Relaxed surfaces of LaInO3 (Pnma)

Miller indices refer to the conventional cell with roughly a = 5.9 Å, b = 8.2 Å, c = 5.7 Å. A slab's termination, or an adsorbate's site, needn't be the most stable one. Unless it was free, the lattice is the bulk crystal's, which may come from another functional.

A (100) slab with H added as an adsorbate (1 H, 8 In, 8 La and 24 O atoms, net moment 0.7 μB), relaxed in r2SCAN with the first 28 atoms held:
41
Lattice="5.7349 0 0 0 8.2507 0 0 0 26.9243" pbc="T T F"
O 0.935 4.269 6.882
O 0.935 8.107 6.882
O 3.531 6.188 7.422
La 0.148 2.063 7.518
In 2.789 4.244 7.829
In 2.789 8.132 7.829
O 2.46 2.063 7.907
La 0.069 6.188 7.916
O 4.574 0.486 8.867
O 4.574 3.64 8.867
O 1.812 4.595 9.675
O 1.812 7.781 9.675
La 3.005 2.063 10.363
O 5.073 6.188 10.397
In 5.724 4.162 10.689
In 5.724 8.215 10.689
O 0.613 2.063 10.821
La 2.794 6.188 11.142
O 3.997 0.478 11.889
O 3.997 3.647 11.889
O 1.13 4.603 12.535
O 1.13 7.773 12.535
La 5.661 2.063 13.282
O 3.481 6.188 13.604
In 2.856 0.036 13.735
In 2.856 4.089 13.735
O 2.205 2.063 14.027
La 0.138 6.188 14.062
O 4.653 0.492 14.811
O 4.627 3.592 14.889
O 1.751 4.645 15.527
O 1.691 7.79 15.519
La 2.891 1.975 16.42
O 5.216 6.163 16.471
In 5.636 0.094 16.701
In 0 4.041 16.669
La 2.922 6.294 16.861
O 0.642 2.057 17.037
O 3.695 0.17 17.563
O 3.749 3.931 17.799
H 3.948 3.734 18.72

A (100) slab (8 In, 8 La and 24 O atoms), relaxed in HSE06+D4 with the first 28 atoms held:
40
Lattice="5.7349 0 0 0 8.2507 0 0 0 26.9243" pbc="T T F"
O 0.935 4.269 6.882
O 0.935 8.107 6.882
O 3.531 6.188 7.422
La 0.148 2.063 7.518
In 2.789 4.244 7.829
In 2.789 8.132 7.829
O 2.46 2.063 7.907
La 0.069 6.188 7.916
O 4.574 0.486 8.867
O 4.574 3.64 8.867
O 1.812 4.595 9.675
O 1.812 7.781 9.675
La 3.005 2.063 10.363
O 5.073 6.188 10.397
In 5.724 4.162 10.689
In 5.724 8.215 10.689
O 0.613 2.063 10.821
La 2.794 6.188 11.142
O 3.997 0.478 11.889
O 3.997 3.647 11.889
O 1.13 4.603 12.535
O 1.13 7.773 12.535
La 5.661 2.063 13.282
O 3.481 6.188 13.604
In 2.856 0.036 13.735
In 2.856 4.089 13.735
O 2.205 2.063 14.027
La 0.138 6.188 14.062
O 4.676 0.482 14.726
O 4.676 3.644 14.726
O 1.693 4.621 15.54
O 1.693 7.755 15.54
La 2.927 2.063 16.477
O 5.31 6.188 16.46
In 5.649 0.128 16.555
In 5.649 3.998 16.555
La 3.029 6.188 16.841
O 0.667 2.063 16.957
O 3.802 0.148 17.491
O 3.802 3.977 17.491

A (100) slab with H added as an adsorbate (1 H, 8 In, 8 La and 24 O atoms, net moment 1 μB), relaxed in HSE06+D4 with the first 28 atoms held:
41
Lattice="5.7349 0 0 0 8.2507 0 0 0 26.9243" pbc="T T F"
O 0.935 4.269 6.882
O 0.935 8.107 6.882
O 3.531 6.188 7.422
La 0.148 2.063 7.518
In 2.789 4.244 7.829
In 2.789 8.132 7.829
O 2.46 2.063 7.907
La 0.069 6.188 7.916
O 4.574 0.486 8.867
O 4.574 3.64 8.867
O 1.812 4.595 9.675
O 1.812 7.781 9.675
La 3.005 2.063 10.363
O 5.073 6.188 10.397
In 5.724 4.162 10.689
In 5.724 8.215 10.689
O 0.613 2.063 10.821
La 2.794 6.188 11.142
O 3.997 0.478 11.889
O 3.997 3.647 11.889
O 1.13 4.603 12.535
O 1.13 7.773 12.535
La 5.661 2.063 13.282
O 3.481 6.188 13.604
In 2.856 0.036 13.735
In 2.856 4.089 13.735
O 2.205 2.063 14.027
La 0.138 6.188 14.062
O 4.644 0.517 14.733
O 4.63 3.595 14.911
O 1.732 4.675 15.465
O 1.671 7.771 15.509
La 2.896 1.997 16.389
O 5.192 6.237 16.394
In 5.593 0.11 16.57
In 0.05 4.053 16.733
La 2.935 6.258 16.792
O 0.665 1.975 16.944
O 3.713 0.171 17.49
O 3.679 3.946 17.74
H 3.851 3.79 18.672
